Relaxed structures: Ra3SrO4

In Ra3SrO4, every Sr atom was replaced by Ca or Ba. Each began in the structure of Ra3SrO4, and the atoms and the lattice relaxed within its symmetry.

Ra3SrO4 (Cmmm), relaxed in optB86b-vdW (VASP):
{"group": "Cmmm", "cell": {"a": 7.899, "b": 11.146, "c": 3.941}, "sites": [["O", "4h", 0.2369, 0.5, 0.5], ["O", "4i", 0, 0.2594, 0], ["Ra", "2a", 0, 0, 0], ["Ra", "4f", 0.25, 0.25, 0.5], ["Sr", "2b", 0, 0.5, 0]]}

Ra3SrO4 (Cmmm), relaxed in optPBE-vdW (VASP):
{"group": "Cmmm", "cell": {"a": 7.98, "b": 11.261, "c": 3.983}, "sites": [["O", "4h", 0.2372, 0.5, 0.5], ["O", "4i", 0, 0.2592, 0], ["Ra", "2a", 0, 0, 0], ["Ra", "4f", 0.25, 0.25, 0.5], ["Sr", "2b", 0, 0.5, 0]]}

Ra3SrO4 (Cmmm), relaxed in r2SCAN+D4 (our DFT code):
{"group": "Cmmm", "cell": {"a": 7.907, "b": 11.156, "c": 3.944}, "sites": [["O", "4h", 0.2367, 0.5, 0.5], ["O", "4i", 0, 0.26, 0], ["Ra", "2a", 0, 0, 0], ["Ra", "4f", 0.25, 0.25, 0.5], ["Sr", "2b", 0, 0.5, 0]]}

Ra3SrO4 (Cmmm), relaxed in HSE06 (VASP):
{"group": "Cmmm", "cell": {"a": 7.91, "b": 11.159, "c": 3.947}, "sites": [["O", "4h", 0.2379, 0.5, 0.5], ["O", "4i", 0, 0.259, 0], ["Ra", "2a", 0, 0, 0], ["Ra", "4f", 0.25, 0.25, 0.5], ["Sr", "2b", 0, 0.5, 0]]}

Ra3SrO4 (Cmmm), relaxed in HISS+SOC (our DFT code):
{"group": "Cmmm", "cell": {"a": 7.875, "b": 11.108, "c": 3.927}, "sites": [["O", "4h", 0.2375, 0.5, 0.5], ["O", "4i", 0, 0.2593, 0], ["Ra", "2a", 0, 0, 0], ["Ra", "4f", 0.25, 0.25, 0.5], ["Sr", "2b", 0, 0.5, 0]]}

Ra3CaO4 (Cmmm), relaxed in PBEsol (our DFT code):
{"group": "Cmmm", "cell": {"a": 7.731, "b": 10.905, "c": 3.891}, "sites": [["Ca", "2b", 0, 0.5, 0], ["O", "4h", 0.2377, 0.5, 0.5], ["O", "4i", 0, 0.2742, 0], ["Ra", "2a", 0, 0, 0], ["Ra", "4f", 0.25, 0.25, 0.5]]}

Ra3CaO4 (Cmmm), relaxed in optB86b-vdW (VASP):
{"group": "Cmmm", "cell": {"a": 7.776, "b": 10.971, "c": 3.905}, "sites": [["Ca", "2b", 0, 0.5, 0], ["O", "4h", 0.2349, 0.5, 0.5], ["O", "4i", 0, 0.2725, 0], ["Ra", "2a", 0, 0, 0], ["Ra", "4f", 0.25, 0.25, 0.5]]}

Ra3CaO4 (Cmmm), relaxed in optPBE-vdW (VASP):
{"group": "Cmmm", "cell": {"a": 7.865, "b": 11.078, "c": 3.951}, "sites": [["Ca", "2b", 0, 0.5, 0], ["O", "4h", 0.2358, 0.5, 0.5], ["O", "4i", 0, 0.2717, 0], ["Ra", "2a", 0, 0, 0], ["Ra", "4f", 0.25, 0.25, 0.5]]}

Ra3CaO4 (Cmmm), relaxed in r2SCAN+D4 (our DFT code):
{"group": "Cmmm", "cell": {"a": 7.784, "b": 10.979, "c": 3.913}, "sites": [["Ca", "2b", 0, 0.5, 0], ["O", "4h", 0.2362, 0.5, 0.5], ["O", "4i", 0, 0.2738, 0], ["Ra", "2a", 0, 0, 0], ["Ra", "4f", 0.25, 0.25, 0.5]]}

Ra3CaO4 (Cmmm), relaxed in HSE06 (VASP):
{"group": "Cmmm", "cell": {"a": 7.8, "b": 10.974, "c": 3.917}, "sites": [["Ca", "2b", 0, 0.5, 0], ["O", "4h", 0.2372, 0.5, 0.5], ["O", "4i", 0, 0.2715, 0], ["Ra", "2a", 0, 0, 0], ["Ra", "4f", 0.25, 0.25, 0.5]]}

Ra3CaO4 (Cmmm), relaxed in HISS+SOC (our DFT code):
{"group": "Cmmm", "cell": {"a": 7.767, "b": 10.931, "c": 3.897}, "sites": [["Ca", "2b", 0, 0.5, 0], ["O", "4h", 0.2365, 0.5, 0.5], ["O", "4i", 0, 0.2715, 0], ["Ra", "2a", 0, 0, 0], ["Ra", "4f", 0.25, 0.25, 0.5]]}

Ra3BaO4 (Cmmm), relaxed in PBEsol (our DFT code):
{"group": "Cmmm", "cell": {"a": 7.961, "b": 11.252, "c": 3.98}, "sites": [["Ba", "2b", 0, 0.5, 0], ["O", "4h", 0.2452, 0.5, 0.5], ["O", "4i", 0, 0.2533, 0], ["Ra", "2a", 0, 0, 0], ["Ra", "4f", 0.25, 0.25, 0.5]]}

Ra3BaO4 (Cmmm), relaxed in optB86b-vdW (VASP):
{"group": "Cmmm", "cell": {"a": 8.005, "b": 11.317, "c": 4.001}, "sites": [["Ba", "2b", 0, 0.5, 0], ["O", "4h", 0.2449, 0.5, 0.5], ["O", "4i", 0, 0.253, 0], ["Ra", "2a", 0, 0, 0], ["Ra", "4f", 0.25, 0.25, 0.5]]}

Ra3BaO4 (Cmmm), relaxed in optPBE-vdW (VASP):
{"group": "Cmmm", "cell": {"a": 8.091, "b": 11.437, "c": 4.044}, "sites": [["Ba", "2b", 0, 0.5, 0], ["O", "4h", 0.2451, 0.5, 0.5], ["O", "4i", 0, 0.2529, 0], ["Ra", "2a", 0, 0, 0], ["Ra", "4f", 0.25, 0.25, 0.5]]}

Ra3BaO4 (Cmmm), relaxed in r2SCAN+D4 (our DFT code):
{"group": "Cmmm", "cell": {"a": 8.02, "b": 11.339, "c": 4.009}, "sites": [["Ba", "2b", 0, 0.5, 0], ["O", "4h", 0.245, 0.5, 0.5], ["O", "4i", 0, 0.2529, 0], ["Ra", "2a", 0, 0, 0], ["Ra", "4f", 0.25, 0.25, 0.5]]}

Ra3BaO4 (Cmmm), relaxed in HSE06 (VASP):
{"group": "Cmmm", "cell": {"a": 8.019, "b": 11.337, "c": 4.009}, "sites": [["Ba", "2b", 0, 0.5, 0], ["O", "4h", 0.2454, 0.5, 0.5], ["O", "4i", 0, 0.2528, 0], ["Ra", "2a", 0, 0, 0], ["Ra", "4f", 0.25, 0.25, 0.5]]}

Ra3BaO4 (Cmmm), relaxed in HISS+SOC (our DFT code):
{"group": "Cmmm", "cell": {"a": 7.986, "b": 11.29, "c": 3.991}, "sites": [["Ba", "2b", 0, 0.5, 0], ["O", "4h", 0.2455, 0.5, 0.5], ["O", "4i", 0, 0.2526, 0], ["Ra", "2a", 0, 0, 0], ["Ra", "4f", 0.25, 0.25, 0.5]]}

Ra3BaO4 (Cmmm), held on the lattice of Ra3SrO4, relaxed in r2SCAN (our DFT code):
{"group": "Cmmm", "cell": {"a": 7.926, "b": 11.182, "c": 3.956}, "sites": [["Ba", "2b", 0, 0.5, 0], ["O", "4h", 0.2448, 0.5, 0.5], ["O", "4i", 0, 0.253, 0], ["Ra", "2a", 0, 0, 0], ["Ra", "4f", 0.25, 0.25, 0.5]]}

Ra3BaO4 (Cmmm), held on the lattice of Ra3SrO4, relaxed in PBEsol (our DFT code):
{"group": "Cmmm", "cell": {"a": 7.853, "b": 11.077, "c": 3.918}, "sites": [["Ba", "2b", 0, 0.5, 0], ["O", "4h", 0.2448, 0.5, 0.5], ["O", "4i", 0, 0.2534, 0], ["Ra", "2a", 0, 0, 0], ["Ra", "4f", 0.25, 0.25, 0.5]]}

Ra3BaO4 (Cmmm), held on the lattice of Ra3SrO4, relaxed in optB86b-vdW (VASP):
{"group": "Cmmm", "cell": {"a": 7.898, "b": 11.145, "c": 3.941}, "sites": [["Ba", "2b", 0, 0.5, 0], ["O", "4h", 0.2445, 0.5, 0.5], ["O", "4i", 0, 0.2531, 0], ["Ra", "2a", 0, 0, 0], ["Ra", "4f", 0.25, 0.25, 0.5]]}

Ra3BaO4 (Cmmm), held on the lattice of Ra3SrO4, relaxed in optPBE-vdW (VASP):
{"group": "Cmmm", "cell": {"a": 7.978, "b": 11.26, "c": 3.985}, "sites": [["Ba", "2b", 0, 0.5, 0], ["O", "4h", 0.2447, 0.5, 0.5], ["O", "4i", 0, 0.253, 0], ["Ra", "2a", 0, 0, 0], ["Ra", "4f", 0.25, 0.25, 0.5]]}

Ra3BaO4 (Cmmm), held on the lattice of Ra3SrO4, relaxed in r2SCAN+D4 (our DFT code):
{"group": "Cmmm", "cell": {"a": 7.907, "b": 11.155, "c": 3.944}, "sites": [["Ba", "2b", 0, 0.5, 0], ["O", "4h", 0.2447, 0.5, 0.5], ["O", "4i", 0, 0.253, 0], ["Ra", "2a", 0, 0, 0], ["Ra", "4f", 0.25, 0.25, 0.5]]}

Ra3BaO4 (Cmmm), held on the lattice of Ra3SrO4, relaxed in HSE06 (VASP):
{"group": "Cmmm", "cell": {"a": 7.908, "b": 11.158, "c": 3.948}, "sites": [["Ba", "2b", 0, 0.5, 0], ["O", "4h", 0.2449, 0.5, 0.5], ["O", "4i", 0, 0.2528, 0], ["Ra", "2a", 0, 0, 0], ["Ra", "4f", 0.25, 0.25, 0.5]]}

Ra3BaO4 (Cmmm), held on the lattice of Ra3SrO4, relaxed in HISS+SOC (our DFT code):
{"group": "Cmmm", "cell": {"a": 7.875, "b": 11.108, "c": 3.928}, "sites": [["Ba", "2b", 0, 0.5, 0], ["O", "4h", 0.245, 0.5, 0.5], ["O", "4i", 0, 0.2527, 0], ["Ra", "2a", 0, 0, 0], ["Ra", "4f", 0.25, 0.25, 0.5]]}
